Relaxed structures from a DFT study of Ti substituting for Al at the Σ3 (111)[1-10] symmetric tilt grain boundary in CsCl-type NiAl

They can include metastable forms and reference structures, such as a clean host or a free molecule. Learned potentials proposed many of the starting structures, and made any amorphous part.

A bicrystal and its third vector (Al63Ni64Ti), relaxed in r2SCAN:
128
Lattice="8.0999 0 -0.0001 4.05 7.0148 -0.0001 -0.0003 -0.0002 27.1354" pbc="T T T"
Al 1.015 0.587 0
Al 5.064 0.587 0
Al 3.039 4.093 0
Al 7.09 4.094 0
Ni 5.064 2.924 1.181
Ni 9.115 2.924 1.181
Ni 7.089 6.432 1.181
Ni 11.14 6.431 1.181
Al 3.04 1.756 1.758
Al 7.09 1.756 1.757
Al 5.065 5.263 1.757
Al 9.115 5.263 1.757
Ni 1.016 0.587 2.579
Ni 5.064 0.587 2.579
Ni 3.04 4.092 2.579
Ni 7.09 4.094 2.582
Al 5.066 2.925 3.525
Al 9.116 2.925 3.525
Al 7.091 6.433 3.525
Al 11.141 6.433 3.522
Ni 3.042 1.757 4.291
Ni 7.092 1.757 4.285
Ni 5.067 5.264 4.285
Ni 9.117 5.264 4.285
Al 1.017 0.588 5.112
Al 5.067 0.588 5.112
Al 3.042 4.095 5.112
Al 7.092 4.095 5.111
Ni 5.064 2.924 5.981
Ni 9.122 2.924 5.982
Ni 7.093 6.438 5.982
Ni 11.143 6.434 5.972
Al 3.043 1.757 6.791
Al 7.092 1.756 6.772
Al 5.066 5.265 6.772
Al 9.119 5.265 6.773
Ni 1.017 0.588 7.587
Ni 5.068 0.588 7.587
Ni 3.042 4.096 7.587
Ni 7.092 4.095 7.583
Al 11.143 6.434 8.449
Al 5.062 2.923 8.457
Al 9.123 2.923 8.457
Al 7.093 6.44 8.457
Ni 7.093 1.754 9.245
Ni 5.065 5.266 9.245
Ni 9.12 5.266 9.245
Ni 3.043 1.758 9.325
Al 1.022 0.591 10.044
Al 5.065 0.591 10.044
Al 3.043 4.092 10.044
Al 7.093 4.096 10.022
Ni 5.071 2.928 10.997
Ni 9.117 2.929 10.997
Ni 7.094 6.432 10.997
Ni 11.144 6.435 10.985
Al 7.094 1.759 11.773
Al 5.07 5.265 11.773
Al 9.119 5.265 11.773
Ti 3.044 1.758 11.952
Ni 0.998 0.577 12.395
Ni 5.091 0.577 12.395
Ni 3.045 4.121 12.395
Ni 7.094 4.097 12.367
Al 5.123 2.958 13.589
Al 9.066 2.958 13.589
Al 7.094 6.374 13.589
Al 11.144 6.435 13.586
Ni 1.036 0.598 14.743
Ni 5.053 0.599 14.743
Ni 3.045 4.078 14.743
Ni 7.095 4.097 14.758
Al 3.044 1.758 15.303
Al 7.094 1.753 15.346
Al 5.065 5.268 15.346
Al 9.124 5.268 15.346
Ni 11.144 6.435 16.126
Ni 5.071 2.928 16.165
Ni 9.118 2.928 16.164
Ni 7.094 6.433 16.165
Al 1.011 0.584 17.092
Al 5.075 0.584 17.092
Al 3.043 4.103 17.092
Al 7.093 4.096 17.104
Ni 3.042 1.757 17.841
Ni 7.092 1.763 17.877
Ni 5.072 5.261 17.877
Ni 9.113 5.262 17.876
Al 5.064 2.924 18.689
Al 9.121 2.924 18.688
Al 7.092 6.438 18.688
Al 11.142 6.433 18.68
Ni 1.013 0.585 19.547
Ni 5.07 0.585 19.547
Ni 3.041 4.098 19.547
Ni 7.092 4.095 19.555
Al 3.042 1.757 20.35
Al 7.092 1.756 20.359
Al 5.066 5.264 20.359
Al 9.117 5.264 20.359
Ni 5.068 2.926 21.158
Ni 9.117 2.926 21.158
Ni 7.092 6.433 21.158
Ni 11.142 6.433 21.161
Al 1.019 0.589 22.022
Al 5.064 0.589 22.022
Al 3.042 4.092 22.022
Al 7.091 4.095 22.025
Ni 3.041 1.756 22.85
Ni 7.091 1.755 22.847
Ni 5.065 5.264 22.847
Ni 9.117 5.264 22.846
Al 5.065 2.925 23.61
Al 9.116 2.925 23.61
Al 7.091 6.432 23.61
Al 11.14 6.432 23.611
Ni 1.014 0.586 24.555
Ni 5.065 0.586 24.556
Ni 3.039 4.094 24.555
Ni 7.089 4.093 24.556
Al 3.039 1.755 25.379
Al 7.089 1.756 25.379
Al 5.065 5.262 25.379
Al 9.114 5.262 25.379
Ni 5.063 2.924 25.952
Ni 9.114 2.924 25.952
Ni 7.089 6.432 25.952
Ni 11.139 6.431 25.954

A bicrystal and its third vector (Al31Ni32Ti), relaxed in r2SCAN:
64
Lattice="4.05 0 -0.0001 0 7.0148 0.0043 -0.001 0.0165 27.1437" pbc="T T T"
Al 1.014 0.586 0.003
Al 3.039 4.092 0.003
Ni 1.014 2.925 1.183
Ni 3.04 6.432 1.185
Al 3.039 1.756 1.762
Al 1.014 5.263 1.758
Ni 1.014 0.589 2.58
Ni 3.039 4.094 2.584
Al 1.015 2.928 3.528
Al 3.04 6.436 3.527
Ni 3.04 1.76 4.292
Ni 1.015 5.266 4.285
Al 1.015 0.591 5.114
Al 3.04 4.098 5.114
Ni 1.015 2.926 5.987
Ni 3.04 6.441 5.979
Al 3.04 1.759 6.788
Al 1.015 5.269 6.768
Ni 1.015 0.589 7.59
Ni 3.04 4.098 7.589
Al 1.015 2.924 8.463
Al 3.04 6.445 8.459
Ni 1.015 5.271 9.224
Ni 3.041 1.762 9.305
Al 3.041 4.096 10.033
Al 1.016 0.602 10.055
Ni 1.016 2.942 11.005
Ni 3.041 6.442 11.001
Al 1.016 5.275 11.748
Ti 3.042 1.766 11.93
Ni 1.017 0.569 12.41
Ni 3.041 4.135 12.387
Al 1.016 3.005 13.615
Al 3.041 6.402 13.612
Ni 1.015 0.632 14.745
Ni 3.04 4.101 14.756
Al 3.04 1.773 15.328
Al 1.015 5.294 15.368
Ni 1.015 2.95 16.183
Ni 3.04 6.455 16.153
Al 1.014 0.606 17.097
Al 3.039 4.127 17.107
Ni 3.039 1.789 17.867
Ni 1.014 5.284 17.897
Al 1.014 2.948 18.701
Al 3.039 6.464 18.694
Ni 1.013 0.611 19.555
Ni 3.038 4.125 19.561
Al 3.038 1.783 20.365
Al 1.013 5.292 20.372
Ni 1.013 2.954 21.166
Ni 3.038 6.46 21.17
Al 1.013 0.618 22.031
Al 3.038 4.121 22.034
Ni 3.037 1.784 22.859
Ni 1.013 5.294 22.857
Al 1.012 2.955 23.619
Al 3.037 6.463 23.621
Ni 1.012 0.617 24.565
Ni 3.036 4.127 24.565
Al 3.036 1.787 25.388
Al 1.011 5.294 25.389
Ni 1.011 2.955 25.961
Ni 3.037 6.463 25.964

A bicrystal and its third vector (Al15Ni16Ti), relaxed in r2SCAN:
32
Lattice="4.05 0 0.0001 2.025 3.5074 0.0001 0.0005 0.0002 27.1734" pbc="T T T"
Al 1.015 0.589 0.005
Ni 5.065 2.927 1.189
Al 3.04 1.758 1.765
Ni 1.015 0.589 2.589
Al 5.065 2.927 3.535
Ni 3.04 1.758 4.29
Al 1.015 0.589 5.122
Ni 5.065 2.927 5.995
Al 3.041 1.758 6.785
Ni 1.016 0.589 7.596
Al 5.066 2.927 8.479
Ni 3.041 1.758 9.267
Al 1.016 0.589 10.058
Ni 5.066 2.927 11.016
Ti 3.041 1.758 11.896
Ni 1.016 0.589 12.418
Al 5.066 2.928 13.66
Ni 1.016 0.59 14.76
Al 3.041 1.759 15.376
Ni 5.066 2.928 16.197
Al 1.016 0.589 17.12
Ni 3.041 1.758 17.915
Al 5.066 2.928 18.72
Ni 1.016 0.589 19.585
Al 3.041 1.758 20.397
Ni 5.066 2.928 21.193
Al 1.016 0.589 22.063
Ni 3.041 1.758 22.885
Al 5.066 2.928 23.651
Ni 1.016 0.589 24.596
Al 3.041 1.758 25.416
Ni 5.066 2.928 25.997
